Relaxed structures from a DFT study of these cases:
- the reaction MeSO3H → O3SMe* + H* (by O-H scission, opening one of the surface's Si-O bonds; MeSO3H = methanesulfonic acid) on amorphous SiO2 with 4.1 OH per nm²
- the reaction OH* + MeSO3H → O3SMe* + H2O (MeSO3H = methanesulfonic acid) on amorphous SiO2 with 4.1 OH per nm²
- methanesulfonic acid adsorbed on amorphous SiO2 with 4.1 OH per nm²

They can include metastable forms and reference structures, such as a clean host or a free molecule. Learned potentials proposed many of the starting structures, and made any amorphous part.

A slab (CH16O63SSi29), relaxed in r2SCAN+rVV10 with the first 34 atoms held:
110
Lattice="12.0481 0 0 -0.1842 12.0409 0 0 0 30" pbc="T T F"
H 6.495 8.504 6
H 1.397 2.37 6.221
H 5.891 4.253 6.189
H 11.44 11.547 6.236
O 0.269 11.59 6.618
O 0.771 2.226 6.933
O 8.161 3.645 7.092
H 10.634 4.226 7.212
Si 6.606 3.958 7.436
Si 6.571 8.685 7.449
Si 0.771 0.764 7.654
O 7.192 10.182 7.744
H 2.94 4.14 7.884
Si 9.444 3.98 8.027
O 5.941 2.668 8.148
O 7.549 7.546 8.092
O 5.076 8.57 8.086
O 2.237 0.405 8.21
O 6.488 5.182 8.481
O 9.145 0.083 8.704
O 11.695 0.874 8.784
O 9.067 5.368 8.81
O 3.884 10.753 8.875
O 9.703 2.679 8.951
Si 7.654 6.183 8.968
Si 7.948 10.878 9
Si 3.326 0.06 9.346
Si 10.2 1.178 9.301
Si 4.285 9.267 9.312
O 8.806 9.659 9.647
O 2.968 8.441 9.835
O 6.863 11.426 10.101
O 5.329 9.28 10.562
O 2.308 11.819 10.685
Si 3.03 4.285 9.321
O 3.049 5.882 9.438
O 4.472 1.161 9.658
Si 5.366 2.509 9.663
O 4.394 3.743 9.998
O 1.821 3.553 10.114
O 7.334 6.41 10.543
Si 2.849 7.01 10.543
O 6.536 2.61 10.792
O 10.347 1.096 10.902
O 1.382 6.76 11.186
Si 9.17 9.489 11.227
O 11.75 3.271 11.51
O 10.633 10.049 11.542
Si 1.316 3.289 11.633
O 4.116 7.025 11.573
O 9.05 3.198 11.709
O 9.009 7.967 11.704
Si 7.08 11.503 11.709
Si 10.459 2.386 11.887
Si 4.966 8.389 11.912
Si 7.632 2.445 11.972
Si 7.687 7.069 11.974
Si 1.985 0.261 12.14
O 7.962 0.867 12.064
O 8.112 10.341 12.108
O 1.959 1.902 12.212
O 0.298 11.801 12.377
O 6.397 7.932 12.506
O 1.747 4.568 12.565
Si 1.152 6.095 12.651
O 5.811 11.388 12.709
O 4.007 9.236 12.887
Si 11.369 10.62 12.862
O 8.036 6.038 13.166
O 11.699 6.037 13.243
O 2.711 11.564 13.258
O 10.686 1.903 13.398
O 0.131 9.353 13.448
O 7.163 2.84 13.474
H 4.085 5.597 13.615
O 1.901 7.181 13.614
H 3.967 3.823 13.832
O 10.313 11.316 13.906
H 5.552 4.638 13.997
Si 3.327 10.235 13.973
C 4.477 4.733 14.146
Si 1.08 8.399 14.363
Si 5.872 11.386 14.364
Si 10.304 0.79 14.502
Si 8.39 6.461 14.715
H 7.987 10.668 14.677
Si 7.372 1.947 14.838
O 6.174 0.864 14.888
O 8.755 1.099 14.892
Si 11.465 6.15 14.883
O 8.292 8.043 14.937
H 7.521 8.622 14.868
O 2.244 9.415 14.867
O 7.076 10.437 14.892
O 4.511 10.752 14.934
O 9.886 6.033 15.105
O 0.073 7.593 15.354
O 0.079 4.911 15.663
O 7.372 5.659 15.711
O 11.282 0.884 15.776
H 7.519 4.7 15.866
S 4.17 4.945 15.865
H 1.021 4.955 15.895
O 7.286 2.964 16.095
O 2.778 5.194 16.092
H 5.903 6.109 16.113
H 11.398 1.731 16.215
O 4.91 6.271 16.207
H 6.375 3.148 16.416
O 4.779 3.843 16.574
